Relaxed structures from a DFT study of these cases:
- the reaction Hhfac → hfac* + H* (by O-H scission, opening one of the surface's Si-N bonds; Hhfac = hexafluoroacetylacetone (enol)) on amorphous Si3N4 with 4.3 NH2 and 4.3 NH per nm²
- the reaction NH2* + Hhfac → hfac* + NH3 (Hhfac = hexafluoroacetylacetone (enol)) on amorphous Si3N4 with 4.3 NH2 and 4.3 NH per nm²
- hexafluoroacetylacetone (enol) adsorbed on amorphous Si3N4 with 4.3 NH2 and 4.3 NH per nm²
- the reaction Hhfac → C5HO2F6* + H* (Hhfac = hexafluoroacetylacetone (enol)) on amorphous Si3N4 with 4.3 NH2 and 4.3 NH per nm²

They can include metastable forms and reference structures, such as a clean host or a free molecule. Learned potentials proposed many of the starting structures, and made any amorphous part.

A slab (C5F6H30N46O2Si31), relaxed in r2SCAN+rVV10 with the first 39 atoms held:
120
Lattice="10.7284 0 0 0.5929 10.8538 0 0 0 30" pbc="T T F"
H 2.188 4.547 6
H 5.754 2.33 6.18
H 10.494 4.26 6.169
H 3.997 7.335 6.398
H 6.981 8.052 6.418
H 3.483 2.948 6.589
H 6.258 10.457 6.727
H 5.228 4.858 6.786
Si 1.007 4.578 6.898
H 1.956 8.568 7.009
H 10.335 1.802 7.178
N 3.734 6.919 7.282
Si 5.192 1.868 7.478
N 3.711 2.662 7.536
N 8.811 6.255 7.483
H 2.967 10.382 7.474
N 5.474 0.144 7.553
H 8.732 0.884 7.606
H 11.187 8.916 7.608
N 0.959 6.191 7.706
Si 7.428 7.49 7.714
N 8.138 0.096 7.828
Si 4.791 5.75 7.882
Si 2.231 7.385 7.867
N 10.335 8.554 8.019
N 1.193 3.546 8.276
Si 10.277 6.88 8.401
N 3.258 10.443 8.433
Si 10.619 2.415 8.501
N 6.178 6.616 8.522
Si 6.696 0.455 8.708
N 6.376 2.136 8.84
Si 2.89 3.427 8.774
Si 9.291 9.658 8.783
Si 8.696 4.95 8.914
N 7.897 8.588 8.904
N 9.094 3.269 8.985
N 3.942 4.813 9.137
N 2.371 7.853 9.543
Si 2.259 0.793 9.615
N 0.537 1.142 9.571
Si 3.488 9.264 9.633
Si 7.494 3.03 9.844
N 9.81 5.957 9.791
N 7.276 4.743 9.894
N 3.09 2.256 9.983
N 4.978 8.628 10.008
Si 6.638 8.915 10.045
Si 6.425 6.206 10.218
N 7.101 10.53 10.342
N 9.64 10.516 10.322
Si 3.933 5.104 10.817
N 3.417 10.562 10.809
Si 10.52 0.261 10.907
Si 1.953 7.092 11.1
N 7.049 7.585 11.094
N 5.01 6.295 11.243
N 2.296 5.355 11.258
N 7.781 2.466 11.468
Si 10.017 5.762 11.458
Si 8.414 10.333 11.519
Si 3.679 2.442 11.598
N 4.636 3.802 11.603
Si 4.688 7.95 11.629
N 0.954 9.672 11.622
N 11.108 7.049 11.787
N 10.51 4.122 11.859
N 3.02 8 12.142
N 4.74 1.263 12.227
Si 1.452 4.202 12.238
N 10.479 1.357 12.278
Si 9.401 2.75 12.302
Si 4.367 10.709 12.268
Si 10.621 8.579 12.448
N 8.945 8.857 12.39
N 2.219 2.696 12.515
H 5.04 4.042 12.504
N 8.728 6.031 12.536
Si 6.437 1.778 12.57
Si 7.891 7.506 12.567
N 5.258 9.285 12.586
N 7.377 0.39 12.9
Si 2.136 9.371 12.857
Si 1.273 1.414 13.227
H 8.552 5.307 13.225
N 2.927 10.844 13.314
H 5.692 9.116 13.488
H 7.869 10.689 13.738
N 6.167 2.832 13.875
N 8.982 3.2 13.92
N 1.607 4.962 13.934
N 0.851 8.824 13.89
H 1.086 5.835 14.005
N 6.96 7.595 14.009
H 6.789 3.575 14.146
H 2.61 5.17 14.144
H 6.189 6.946 14.142
H 8.388 2.539 14.408
H 5.281 2.846 14.367
H 9.831 3.282 14.474
H 1.287 4.287 14.635
O 4.14 6.018 14.617
H 0.932 8.251 14.716
N 0.863 1.993 14.803
H 7.453 7.709 14.883
H 0.194 1.424 15.308
H 1.704 2.071 15.373
O 3.52 3.283 15.447
F 4.095 8.517 15.458
C 4.056 6.163 15.855
C 4.349 7.587 16.389
C 3.581 3.845 16.553
F 5.652 7.707 16.733
C 3.768 5.209 16.838
F 3.624 7.897 17.475
F 2.28 2.187 17.646
F 4.437 2.006 17.779
C 3.429 2.891 17.76
H 3.748 5.527 17.869
F 3.401 3.502 18.954

A slab (C5F6H30N46O2Si31), relaxed in r2SCAN+rVV10 with the first 39 atoms held:
120
Lattice="10.7284 0 0 0.5929 10.8538 0 0 0 30" pbc="T T F"
H 2.188 4.547 6
H 5.754 2.33 6.18
H 10.494 4.26 6.169
H 3.997 7.335 6.398
H 6.981 8.052 6.418
H 3.483 2.948 6.589
H 6.258 10.457 6.727
H 5.228 4.858 6.786
Si 1.007 4.578 6.898
H 1.956 8.568 7.009
H 10.335 1.802 7.178
N 3.734 6.919 7.282
Si 5.192 1.868 7.478
N 3.711 2.662 7.536
N 8.811 6.255 7.483
H 2.967 10.382 7.474
N 5.474 0.144 7.553
H 8.732 0.884 7.606
H 11.187 8.916 7.608
N 0.959 6.191 7.706
Si 7.428 7.49 7.714
N 8.138 0.096 7.828
Si 4.791 5.75 7.882
Si 2.231 7.385 7.867
N 10.335 8.554 8.019
N 1.193 3.546 8.276
Si 10.277 6.88 8.401
N 3.258 10.443 8.433
Si 10.619 2.415 8.501
N 6.178 6.616 8.522
Si 6.696 0.455 8.708
N 6.376 2.136 8.84
Si 2.89 3.427 8.774
Si 9.291 9.658 8.783
Si 8.696 4.95 8.914
N 7.897 8.588 8.904
N 9.094 3.269 8.985
N 3.942 4.813 9.137
N 2.371 7.853 9.543
Si 2.257 0.797 9.608
N 0.536 1.135 9.553
Si 3.491 9.26 9.638
Si 7.499 3.031 9.832
N 9.796 5.966 9.796
N 7.273 4.741 9.888
N 3.068 2.262 9.995
N 4.986 8.646 10.053
Si 6.643 8.916 10.051
Si 6.419 6.197 10.21
N 7.105 10.533 10.346
N 9.646 10.525 10.316
Si 3.909 5.101 10.813
N 3.414 10.567 10.803
Si 10.53 0.267 10.893
Si 1.962 7.076 11.109
N 7.041 7.582 11.118
N 4.998 6.289 11.191
N 2.285 5.353 11.267
N 7.797 2.467 11.448
Si 10.028 5.752 11.462
Si 8.423 10.364 11.514
Si 3.646 2.454 11.616
N 4.619 3.799 11.588
N 0.97 9.68 11.604
Si 4.712 7.924 11.673
N 11.103 7.062 11.773
N 10.525 4.128 11.859
N 4.745 1.279 12.219
N 3.032 7.993 12.16
Si 4.385 10.715 12.236
N 10.496 1.354 12.262
Si 9.442 2.767 12.28
Si 1.472 4.272 12.406
Si 10.638 8.591 12.427
N 8.959 8.886 12.375
Si 6.449 1.798 12.524
H 5.094 3.982 12.468
N 8.709 6.033 12.54
Si 7.935 7.531 12.547
N 2.224 2.703 12.586
N 5.292 9.293 12.607
Si 2.148 9.376 12.837
N 7.388 0.423 12.899
Si 1.28 1.398 13.231
H 8.641 5.376 13.309
N 2.964 10.83 13.312
H 5.38 9.175 13.61
H 5.647 5.643 13.72
H 7.827 10.727 13.732
N 6.189 2.957 13.771
N 9.02 3.142 13.921
N 0.856 8.842 13.878
N 1.641 5 13.966
N 5.291 6.539 14.044
H 1.227 5.916 14.08
O 7.297 7.732 14.094
H 7.007 3.414 14.153
H 8.63 2.352 14.423
H 9.85 3.423 14.433
H 5.509 2.721 14.479
H 4.38 6.396 14.466
H 0.939 8.204 14.655
N 0.809 1.813 14.843
H 1.408 4.403 14.75
C 6.23 7.226 14.875
H 7.819 9.09 15.126
H 10.751 1.275 15.188
F 7.529 5.271 15.349
H 1.57 1.692 15.501
C 5.55 8.354 15.612
O 7.45 9.818 15.674
F 4.821 0.851 15.81
C 6.888 6.3 15.931
H 4.516 8.226 15.899
C 6.178 9.489 15.937
C 5.464 10.627 16.624
F 7.786 6.956 16.681
F 5.958 5.787 16.751
F 4.207 10.313 16.953
F 5.512 0.149 17.738

A slab (C5F6H30N46O2Si31), relaxed in r2SCAN+rVV10 with the first 39 atoms held:
120
Lattice="10.7284 0 0 0.5929 10.8538 0 0 0 30" pbc="T T F"
H 2.188 4.547 6
H 5.754 2.33 6.18
H 10.494 4.26 6.169
H 3.997 7.335 6.398
H 6.981 8.052 6.418
H 3.483 2.948 6.589
H 6.258 10.457 6.727
H 5.228 4.858 6.786
Si 1.007 4.578 6.898
H 1.956 8.568 7.009
H 10.335 1.802 7.178
N 3.734 6.919 7.282
Si 5.192 1.868 7.478
N 3.711 2.662 7.536
N 8.811 6.255 7.483
H 2.967 10.382 7.474
N 5.474 0.144 7.553
H 8.732 0.884 7.606
H 11.187 8.916 7.608
N 0.959 6.191 7.706
Si 7.428 7.49 7.714
N 8.138 0.096 7.828
Si 4.791 5.75 7.882
Si 2.231 7.385 7.867
N 10.335 8.554 8.019
N 1.193 3.546 8.276
Si 10.277 6.88 8.401
N 3.258 10.443 8.433
Si 10.619 2.415 8.501
N 6.178 6.616 8.522
Si 6.696 0.455 8.708
N 6.376 2.136 8.84
Si 2.89 3.427 8.774
Si 9.291 9.658 8.783
Si 8.696 4.95 8.914
N 7.897 8.588 8.904
N 9.094 3.269 8.985
N 3.942 4.813 9.137
N 2.371 7.853 9.543
Si 2.258 0.791 9.617
N 0.537 1.139 9.567
Si 3.49 9.264 9.631
Si 7.496 3.03 9.84
N 9.806 5.959 9.79
N 7.276 4.743 9.894
N 3.08 2.256 9.985
N 4.98 8.626 10.007
Si 6.641 8.916 10.046
Si 6.427 6.205 10.22
N 7.104 10.53 10.343
N 9.644 10.519 10.32
Si 3.934 5.099 10.82
N 3.421 10.557 10.809
Si 10.526 0.26 10.906
Si 1.954 7.087 11.097
N 7.045 7.589 11.104
N 5.012 6.291 11.25
N 2.301 5.352 11.273
N 7.788 2.456 11.456
Si 10.012 5.755 11.455
Si 8.421 10.338 11.518
Si 3.673 2.445 11.599
N 4.64 3.794 11.584
Si 4.695 7.949 11.627
N 0.961 9.665 11.609
N 10.502 4.113 11.844
N 11.107 7.043 11.779
N 4.741 1.264 12.219
N 3.024 7.988 12.151
N 10.49 1.35 12.28
Si 9.406 2.74 12.299
Si 1.438 4.212 12.261
Si 4.37 10.71 12.272
Si 10.629 8.576 12.439
N 8.956 8.862 12.381
Si 6.443 1.776 12.546
N 2.221 2.71 12.531
H 5.1 3.986 12.475
N 8.714 6.023 12.527
Si 7.907 7.515 12.567
N 5.252 9.281 12.595
Si 2.138 9.375 12.848
N 7.376 0.39 12.9
Si 1.281 1.419 13.24
H 8.567 5.315 13.241
N 2.928 10.843 13.311
H 5.722 9.121 13.48
H 7.87 10.701 13.746
N 6.143 2.903 13.784
H 1.62 6.029 13.843
N 9.001 3.165 13.929
N 1.497 5.02 13.936
N 0.857 8.82 13.88
N 7.039 7.656 14.048
H 6.847 3.49 14.199
H 6.391 6.93 14.324
H 8.415 2.485 14.403
H 5.37 2.696 14.406
H 9.866 3.173 14.47
H 2.305 4.609 14.523
H 0.647 4.856 14.471
H 0.925 8.258 14.714
N 0.877 2 14.811
F 4.259 6.339 14.759
H 7.567 7.959 14.855
H 1.717 2.218 15.346
H 0.288 1.393 15.369
O 3.355 3.816 15.365
C 4.211 4.385 16.092
C 4.121 5.918 16.051
O 4.864 1.532 16.25
F 2.902 6.343 16.446
F 7.817 2.068 16.743
C 5.469 2.413 16.849
F 5.034 6.571 16.773
C 5.218 3.815 16.853
H 5.861 4.459 17.434
C 6.756 1.975 17.598
F 6.692 0.71 18.004
F 7.052 2.739 18.662

A slab (C5F6H30N46O2Si31), relaxed in r2SCAN+rVV10 with the first 39 atoms held:
120
Lattice="10.7284 0 0 0.5929 10.8538 0 0 0 30" pbc="T T F"
H 2.188 4.547 6
H 5.754 2.33 6.18
H 10.494 4.26 6.169
H 3.997 7.335 6.398
H 6.981 8.052 6.418
H 3.483 2.948 6.589
H 6.258 10.457 6.727
H 5.228 4.858 6.786
Si 1.007 4.578 6.898
H 1.956 8.568 7.009
H 10.335 1.802 7.178
N 3.734 6.919 7.282
Si 5.192 1.868 7.478
N 3.711 2.662 7.536
N 8.811 6.255 7.483
H 2.967 10.382 7.474
N 5.474 0.144 7.553
H 8.732 0.884 7.606
H 11.187 8.916 7.608
N 0.959 6.191 7.706
Si 7.428 7.49 7.714
N 8.138 0.096 7.828
Si 4.791 5.75 7.882
Si 2.231 7.385 7.867
N 10.335 8.554 8.019
N 1.193 3.546 8.276
Si 10.277 6.88 8.401
N 3.258 10.443 8.433
Si 10.619 2.415 8.501
N 6.178 6.616 8.522
Si 6.696 0.455 8.708
N 6.376 2.136 8.84
Si 2.89 3.427 8.774
Si 9.291 9.658 8.783
Si 8.696 4.95 8.914
N 7.897 8.588 8.904
N 9.094 3.269 8.985
N 3.942 4.813 9.137
N 2.371 7.853 9.543
Si 2.259 0.794 9.609
N 0.538 1.141 9.558
Si 3.493 9.258 9.642
Si 7.494 3.034 9.837
N 9.789 5.975 9.797
N 7.276 4.749 9.894
N 3.068 2.262 9.994
N 4.984 8.63 10.019
Si 6.626 8.931 10.031
Si 6.407 6.201 10.209
N 7.108 10.538 10.344
N 9.653 10.527 10.307
Si 3.908 5.092 10.811
N 3.413 10.568 10.806
Si 10.533 0.27 10.894
Si 1.992 7.085 11.113
N 4.991 6.28 11.176
N 6.968 7.622 11.165
N 2.293 5.356 11.273
N 7.785 2.47 11.455
Si 10.042 5.758 11.458
Si 8.435 10.349 11.499
Si 3.639 2.453 11.617
N 4.622 3.791 11.589
N 0.976 9.684 11.605
Si 4.782 7.924 11.692
N 10.525 4.132 11.848
N 0.399 7.057 11.773
N 4.733 1.278 12.228
N 3.069 8.018 12.153
N 10.474 1.358 12.266
Si 9.434 2.779 12.275
N 8.982 8.872 12.342
Si 4.356 10.725 12.261
Si 1.471 4.278 12.405
Si 10.658 8.583 12.42
Si 6.434 1.786 12.525
H 5.085 3.979 12.473
N 8.719 6.042 12.534
Si 7.95 7.536 12.547
N 2.214 2.708 12.582
N 5.232 9.316 12.653
Si 2.156 9.378 12.841
N 7.319 0.36 12.876
H 6.145 9.498 13.039
Si 1.262 1.41 13.234
H 8.614 5.359 13.277
N 2.932 10.851 13.314
H 5.583 5.704 13.698
N 6.199 2.923 13.788
H 8.033 10.825 13.798
N 9.02 3.189 13.911
N 5.262 6.637 13.939
N 0.863 8.832 13.877
N 1.625 5.001 13.967
H 6.992 3.439 14.141
H 1.196 5.909 14.089
O 7.286 7.797 14.067
H 4.311 6.576 14.288
H 8.603 2.433 14.444
H 9.859 3.46 14.415
H 5.521 2.701 14.501
H 0.955 8.185 14.646
N 0.794 1.841 14.843
H 1.413 4.397 14.752
C 6.171 7.319 14.807
H 10.74 1.305 15.2
H 7.808 9.135 15.185
F 7.412 5.333 15.298
H 1.56 1.725 15.498
C 5.492 8.455 15.523
H 4.436 8.362 15.731
O 7.428 9.863 15.719
F 4.781 0.927 15.771
C 6.77 6.369 15.876
C 6.129 9.559 15.911
C 5.407 10.696 16.581
F 5.803 5.861 16.653
F 7.655 6.993 16.663
F 4.142 10.389 16.885
F 5.432 0.219 17.71

A slab (C5F6H30N46O2Si31), relaxed in r2SCAN+rVV10 with the first 39 atoms held:
120
Lattice="10.7284 0 0 0.5929 10.8538 0 0 0 30" pbc="T T F"
H 2.188 4.547 6
H 5.754 2.33 6.18
H 10.494 4.26 6.169
H 3.997 7.335 6.398
H 6.981 8.052 6.418
H 3.483 2.948 6.589
H 6.258 10.457 6.727
H 5.228 4.858 6.786
Si 1.007 4.578 6.898
H 1.956 8.568 7.009
H 10.335 1.802 7.178
N 3.734 6.919 7.282
Si 5.192 1.868 7.478
N 3.711 2.662 7.536
N 8.811 6.255 7.483
H 2.967 10.382 7.474
N 5.474 0.144 7.553
H 8.732 0.884 7.606
H 11.187 8.916 7.608
N 0.959 6.191 7.706
Si 7.428 7.49 7.714
N 8.138 0.096 7.828
Si 4.791 5.75 7.882
Si 2.231 7.385 7.867
N 10.335 8.554 8.019
N 1.193 3.546 8.276
Si 10.277 6.88 8.401
N 3.258 10.443 8.433
Si 10.619 2.415 8.501
N 6.178 6.616 8.522
Si 6.696 0.455 8.708
N 6.376 2.136 8.84
Si 2.89 3.427 8.774
Si 9.291 9.658 8.783
Si 8.696 4.95 8.914
N 7.897 8.588 8.904
N 9.094 3.269 8.985
N 3.942 4.813 9.137
N 2.371 7.853 9.543
Si 2.261 0.796 9.616
N 0.539 1.136 9.561
Si 3.486 9.261 9.628
Si 7.5 3.026 9.839
N 9.799 5.966 9.783
N 7.276 4.739 9.895
N 3.075 2.263 10.001
N 4.98 8.625 9.994
Si 6.64 8.917 10.041
Si 6.426 6.199 10.215
N 7.103 10.531 10.345
N 9.646 10.52 10.319
Si 3.923 5.094 10.824
N 3.425 10.56 10.807
Si 10.529 0.265 10.901
Si 1.964 7.065 11.104
N 7.04 7.587 11.096
N 5.014 6.283 11.247
N 2.3 5.341 11.287
Si 10.028 5.747 11.44
N 7.801 2.45 11.457
Si 8.424 10.34 11.513
Si 3.662 2.451 11.623
N 4.644 3.791 11.592
Si 4.703 7.944 11.611
N 0.962 9.676 11.613
N 10.516 4.113 11.794
N 11.107 7.049 11.763
N 3.036 7.989 12.14
N 4.742 1.27 12.249
N 10.504 1.355 12.275
Si 9.446 2.762 12.272
Si 4.382 10.705 12.259
Si 1.432 4.244 12.375
Si 10.634 8.573 12.428
N 8.956 8.862 12.38
Si 6.458 1.778 12.549
H 5.12 4.008 12.463
N 8.729 6.027 12.514
Si 7.913 7.51 12.549
N 2.233 2.711 12.588
N 5.271 9.279 12.568
Si 2.145 9.358 12.835
N 7.39 0.391 12.906
Si 1.303 1.399 13.248
H 8.534 5.308 13.2
N 2.943 10.819 13.317
H 5.727 9.121 13.46
H 7.833 10.666 13.72
N 6.217 2.893 13.818
N 9.053 3.23 13.902
N 0.863 8.806 13.88
N 1.303 4.836 14.006
N 7.024 7.625 14.029
H 0.942 5.779 14.09
H 6.996 3.427 14.174
H 9.825 3.741 14.321
H 6.415 6.859 14.288
H 5.434 2.81 14.448
H 8.777 2.48 14.523
H 2.152 4.765 14.555
H 0.982 8.121 14.613
H 7.549 7.917 14.842
N 0.965 1.774 14.905
H 0.73 2.746 15.071
F 3.912 8.063 15.202
H 4.718 0.656 15.379
H 0.292 1.171 15.363
O 5.375 10.503 15.45
O 4.017 2.026 15.84
C 4.344 10.158 16.192
C 4.22 8.66 16.368
C 3.095 1.573 16.529
C 2.88 0.176 16.756
F 2.178 3.758 16.837
F 5.376 8.13 16.796
F 3.266 8.344 17.249
C 2.326 2.566 17.416
H 2.65 10.68 17.356
F 1.116 2.118 17.785
F 3.042 2.749 18.544

A slab (C5F6H30N46O2Si31), relaxed in r2SCAN+rVV10 with the first 39 atoms held:
120
Lattice="10.7284 0 0 0.5929 10.8538 0 0 0 30" pbc="T T F"
H 2.188 4.547 6
H 5.754 2.33 6.18
H 10.494 4.26 6.169
H 3.997 7.335 6.398
H 6.981 8.052 6.418
H 3.483 2.948 6.589
H 6.258 10.457 6.727
H 5.228 4.858 6.786
Si 1.007 4.578 6.898
H 1.956 8.568 7.009
H 10.335 1.802 7.178
N 3.734 6.919 7.282
Si 5.192 1.868 7.478
N 3.711 2.662 7.536
N 8.811 6.255 7.483
H 2.967 10.382 7.474
N 5.474 0.144 7.553
H 8.732 0.884 7.606
H 11.187 8.916 7.608
N 0.959 6.191 7.706
Si 7.428 7.49 7.714
N 8.138 0.096 7.828
Si 4.791 5.75 7.882
Si 2.231 7.385 7.867
N 10.335 8.554 8.019
N 1.193 3.546 8.276
Si 10.277 6.88 8.401
N 3.258 10.443 8.433
Si 10.619 2.415 8.501
N 6.178 6.616 8.522
Si 6.696 0.455 8.708
N 6.376 2.136 8.84
Si 2.89 3.427 8.774
Si 9.291 9.658 8.783
Si 8.696 4.95 8.914
N 7.897 8.588 8.904
N 9.094 3.269 8.985
N 3.942 4.813 9.137
N 2.371 7.853 9.543
Si 2.258 0.793 9.614
N 0.537 1.14 9.565
Si 3.488 9.263 9.633
Si 7.497 3.029 9.839
N 9.811 5.955 9.791
N 7.274 4.741 9.89
N 3.077 2.26 9.99
N 4.98 8.627 10.009
Si 6.64 8.913 10.046
Si 6.429 6.205 10.219
N 7.1 10.53 10.342
N 9.64 10.52 10.318
Si 3.933 5.104 10.819
N 3.424 10.563 10.805
Si 10.525 0.259 10.9
Si 1.953 7.095 11.107
N 7.052 7.584 11.094
N 2.304 5.358 11.282
N 5.014 6.292 11.251
N 7.793 2.459 11.456
Si 10.018 5.759 11.458
Si 8.417 10.334 11.514
Si 3.677 2.443 11.6
N 4.64 3.796 11.586
Si 4.691 7.951 11.628
N 0.962 9.67 11.603
N 11.105 7.05 11.79
N 10.52 4.124 11.869
N 3.024 8.002 12.145
N 4.742 1.263 12.226
N 10.492 1.357 12.272
Si 9.412 2.749 12.296
Si 1.46 4.217 12.279
Si 4.371 10.706 12.264
Si 10.623 8.588 12.446
N 8.944 8.861 12.382
Si 6.445 1.775 12.547
H 5.093 4.014 12.47
N 8.701 6.01 12.511
N 2.235 2.705 12.551
Si 7.901 7.506 12.564
N 5.265 9.283 12.587
N 7.385 0.394 12.897
Si 2.128 9.372 12.86
Si 1.279 1.408 13.225
H 8.594 5.328 13.255
N 2.934 10.844 13.309
H 5.655 9.101 13.506
H 7.864 10.691 13.731
N 6.181 2.87 13.814
N 8.989 3.178 13.92
N 0.831 8.854 13.883
N 1.569 4.954 13.977
H 1.276 5.93 14.02
N 7.024 7.61 14.043
H 6.854 3.549 14.127
H 5.32 2.887 14.343
H 8.402 2.506 14.402
H 2.54 4.939 14.38
H 6.46 6.832 14.362
H 9.831 3.262 14.48
H 1.011 4.401 14.63
H 0.992 8.256 14.681
N 0.844 1.949 14.815
H 7.501 8.018 14.835
H 0.147 1.366 15.267
O 3.97 4.467 15.278
O 2.758 7.162 15.267
H 1.655 1.969 15.427
F 4.846 9.406 15.84
C 3.679 7.339 16.07
C 4.629 5.059 16.16
F 6.919 4.401 16.311
F 2.768 9.514 16.45
C 4.594 6.394 16.569
C 3.884 8.791 16.574
F 5.432 2.899 16.809
C 5.699 4.205 16.886
H 5.28 6.705 17.344
F 4.275 8.856 17.857
F 5.833 4.518 18.183

A slab (C5F6H30N46O2Si31), relaxed in r2SCAN+rVV10 with the first 39 atoms held:
120
Lattice="10.7284 0 0 0.5929 10.8538 0 0 0 30" pbc="T T F"
H 2.188 4.547 6
H 5.754 2.33 6.18
H 10.494 4.26 6.169
H 3.997 7.335 6.398
H 6.981 8.052 6.418
H 3.483 2.948 6.589
H 6.258 10.457 6.727
H 5.228 4.858 6.786
Si 1.007 4.578 6.898
H 1.956 8.568 7.009
H 10.335 1.802 7.178
N 3.734 6.919 7.282
Si 5.192 1.868 7.478
N 3.711 2.662 7.536
N 8.811 6.255 7.483
H 2.967 10.382 7.474
N 5.474 0.144 7.553
H 8.732 0.884 7.606
H 11.187 8.916 7.608
N 0.959 6.191 7.706
Si 7.428 7.49 7.714
N 8.138 0.096 7.828
Si 4.791 5.75 7.882
Si 2.231 7.385 7.867
N 10.335 8.554 8.019
N 1.193 3.546 8.276
Si 10.277 6.88 8.401
N 3.258 10.443 8.433
Si 10.619 2.415 8.501
N 6.178 6.616 8.522
Si 6.696 0.455 8.708
N 6.376 2.136 8.84
Si 2.89 3.427 8.774
Si 9.291 9.658 8.783
Si 8.696 4.95 8.914
N 7.897 8.588 8.904
N 9.094 3.269 8.985
N 3.942 4.813 9.137
N 2.371 7.853 9.543
Si 2.261 0.796 9.616
N 0.539 1.136 9.561
Si 3.486 9.261 9.628
Si 7.5 3.026 9.84
N 9.799 5.966 9.783
N 7.277 4.739 9.896
N 3.076 2.263 10
N 4.98 8.625 9.993
Si 6.639 8.917 10.041
Si 6.426 6.2 10.215
N 7.102 10.531 10.344
N 9.646 10.521 10.318
Si 3.923 5.094 10.824
N 3.426 10.56 10.807
Si 10.529 0.266 10.901
Si 1.964 7.065 11.104
N 7.038 7.588 11.097
N 5.013 6.284 11.246
N 2.3 5.34 11.287
Si 10.029 5.748 11.441
N 7.801 2.45 11.457
Si 8.424 10.34 11.513
Si 3.662 2.451 11.623
N 4.645 3.79 11.591
Si 4.703 7.945 11.609
N 0.962 9.676 11.612
N 10.516 4.113 11.796
N 11.108 7.049 11.762
N 3.036 7.989 12.139
N 4.743 1.27 12.249
N 10.504 1.355 12.275
Si 9.446 2.763 12.273
Si 4.382 10.704 12.259
Si 1.433 4.245 12.376
Si 10.634 8.574 12.427
N 8.957 8.862 12.377
Si 6.458 1.778 12.55
H 5.12 4.007 12.463
N 8.733 6.031 12.519
Si 7.912 7.512 12.549
N 2.233 2.711 12.588
N 5.27 9.279 12.569
Si 2.145 9.358 12.834
N 7.39 0.39 12.906
Si 1.303 1.399 13.247
H 8.522 5.306 13.193
N 2.942 10.82 13.316
H 5.739 9.124 13.454
H 7.834 10.664 13.72
N 6.215 2.892 13.819
N 9.051 3.229 13.902
N 0.864 8.806 13.879
N 1.307 4.837 14.007
N 7.017 7.632 14.026
H 0.942 5.778 14.093
H 6.992 3.426 14.179
H 9.82 3.74 14.323
H 6.367 6.892 14.259
H 5.432 2.804 14.449
H 8.772 2.478 14.522
H 2.157 4.768 14.555
H 0.982 8.122 14.613
N 0.964 1.781 14.903
H 7.55 7.87 14.851
H 0.74 2.757 15.062
F 3.866 8.058 15.194
H 4.707 0.638 15.384
H 0.285 1.188 15.364
O 5.359 10.485 15.454
O 4.015 2.01 15.842
C 4.323 10.145 16.191
C 4.187 8.647 16.361
C 3.086 1.564 16.528
C 2.862 0.167 16.753
F 2.191 3.756 16.838
F 5.341 8.105 16.778
F 3.235 8.334 17.246
C 2.324 2.562 17.415
H 2.627 10.676 17.35
F 1.108 2.126 17.778
F 3.037 2.734 18.547

A slab (C5F6H30N46O2Si31), relaxed in r2SCAN+rVV10 with the first 39 atoms held:
120
Lattice="10.7284 0 0 0.5929 10.8538 0 0 0 30" pbc="T T F"
H 2.188 4.547 6
H 5.754 2.33 6.18
H 10.494 4.26 6.169
H 3.997 7.335 6.398
H 6.981 8.052 6.418
H 3.483 2.948 6.589
H 6.258 10.457 6.727
H 5.228 4.858 6.786
Si 1.007 4.578 6.898
H 1.956 8.568 7.009
H 10.335 1.802 7.178
N 3.734 6.919 7.282
Si 5.192 1.868 7.478
N 3.711 2.662 7.536
N 8.811 6.255 7.483
H 2.967 10.382 7.474
N 5.474 0.144 7.553
H 8.732 0.884 7.606
H 11.187 8.916 7.608
N 0.959 6.191 7.706
Si 7.428 7.49 7.714
N 8.138 0.096 7.828
Si 4.791 5.75 7.882
Si 2.231 7.385 7.867
N 10.335 8.554 8.019
N 1.193 3.546 8.276
Si 10.277 6.88 8.401
N 3.258 10.443 8.433
Si 10.619 2.415 8.501
N 6.178 6.616 8.522
Si 6.696 0.455 8.708
N 6.376 2.136 8.84
Si 2.89 3.427 8.774
Si 9.291 9.658 8.783
Si 8.696 4.95 8.914
N 7.897 8.588 8.904
N 9.094 3.269 8.985
N 3.942 4.813 9.137
N 2.371 7.853 9.543
Si 2.253 0.801 9.609
N 0.535 1.13 9.566
Si 3.474 9.26 9.637
Si 7.495 3.032 9.836
N 9.799 5.966 9.781
N 7.271 4.739 9.88
N 3.067 2.265 10.002
N 4.975 8.647 10.019
Si 6.642 8.913 10.04
Si 6.428 6.197 10.214
N 7.108 10.529 10.343
N 9.662 10.489 10.326
Si 3.912 5.099 10.823
N 3.395 10.569 10.821
Si 10.536 0.245 10.912
Si 1.955 7.068 11.096
N 7.039 7.586 11.094
N 5.014 6.28 11.233
N 2.282 5.346 11.253
Si 10.027 5.753 11.439
N 7.782 2.478 11.459
Si 8.424 10.33 11.516
Si 3.645 2.458 11.625
N 4.615 3.804 11.618
Si 4.71 7.927 11.624
N 0.997 9.694 11.689
N 10.522 4.123 11.802
N 11.1 7.067 11.752
N 3.04 7.97 12.136
N 4.751 1.274 12.204
Si 4.442 10.697 12.184
N 10.46 1.369 12.258
Si 9.417 2.802 12.276
Si 1.439 4.281 12.392
Si 10.624 8.582 12.443
N 8.945 8.863 12.382
Si 6.459 1.788 12.55
H 5.066 4.018 12.504
N 8.7 6.003 12.483
N 2.212 2.713 12.593
Si 7.914 7.5 12.552
N 5.283 9.274 12.579
N 7.383 0.394 12.887
Si 2.159 9.262 12.941
Si 1.205 1.461 13.211
H 8.628 5.346 13.252
N 2.964 10.837 13.308
H 5.67 9.115 13.502
N 6.169 2.867 13.84
H 7.924 10.731 13.752
N 9.034 3.241 13.909
N 0.814 8.784 13.909
N 1.392 4.944 13.98
H 1.3 5.949 14.049
N 7.055 7.577 14.041
H 6.928 3.406 14.231
H 3.311 10.837 14.286
H 9.872 3.589 14.373
H 6.666 6.723 14.415
H 8.67 2.487 14.481
H 5.472 2.597 14.521
H 2.113 4.635 14.616
H 0.897 8.167 14.703
N 0.795 1.733 14.84
F 4.351 6.2 14.791
H 7.465 8.121 14.786
O 3.309 8.756 14.959
H 0.081 1.14 15.24
O 4.072 0.464 15.447
H 1.554 1.854 15.497
C 4.224 8.387 15.717
F 7.087 0.117 16.037
C 4.245 6.863 15.964
C 5.342 10.547 16.145
C 5.2 9.162 16.349
F 3.096 6.46 16.534
F 5.256 6.442 16.743
C 5.989 0.325 16.823
F 5.861 1.644 16.97
H 5.899 8.671 17.009
F 6.865 10.654 18.023
